Relaxed structures from a DFT study of gaseous AlH(NEtMe); name: (ethylmethylamido)hydridoaluminium

They can include metastable forms and fragments. An ion may have rearranged or come apart. Learned potentials proposed many of the starting structures.

The neutral form of AlH(NEtMe) (1 Al, 3 C, 9 H and 1 N atoms, doublet), relaxed in ωB97X-D3(BJ):
14
pbc="F F F"
Al 0.665 0.545 -1.899
H 2.164 0.405 -2.467
C -1.936 0.461 -0.141
C -0.711 -0.06 0.594
N 0.498 -0.025 -0.214
C 1.65 -0.532 0.518
H -2.143 -0.136 -1.046
H -2.826 0.413 0.505
H -1.799 1.51 -0.452
H -0.557 0.533 1.518
H -0.9 -1.1 0.93
H 2.554 -0.5 -0.11
H 1.847 0.066 1.428
H 1.496 -1.581 0.837

The cation of AlH(NEtMe) (1 Al, 3 C, 9 H and 1 N atoms, charge +1, singlet), relaxed in ωB97X-D3(BJ):
14
pbc="F F F"
Al 0.401 0.463 -1.565
H 0.55 0.941 -3.029
C -1.605 0.465 -0.419
C -0.66 -0.094 0.645
N 0.669 -0.142 0.024
C 1.77 -0.641 0.837
H -1.673 -0.206 -1.315
H -2.654 0.562 -0.105
H -1.333 1.51 -0.717
H -0.662 0.56 1.534
H -0.992 -1.098 0.957
H 2.706 -0.627 0.262
H 1.906 -0.015 1.733
H 1.577 -1.678 1.157

The anion of AlH(NEtMe) (1 Al, 3 C, 9 H and 1 N atoms, charge -1, singlet), relaxed in ωB97X-D3(BJ):
14
pbc="F F F"
Al 0.019 -1.319 2.184
H -0.665 -2.803 1.7
C -0.288 1.77 -0.211
C 0.722 0.714 0.261
N 0.172 -0.609 0.461
C -0.184 -1.26 -0.778
H -1.105 1.861 0.525
H -0.737 1.506 -1.183
H 0.193 2.759 -0.323
H 1.153 1.052 1.22
H 1.564 0.684 -0.471
H -0.507 -2.291 -0.57
H 0.675 -1.304 -1.489
H -1.013 -0.76 -1.326
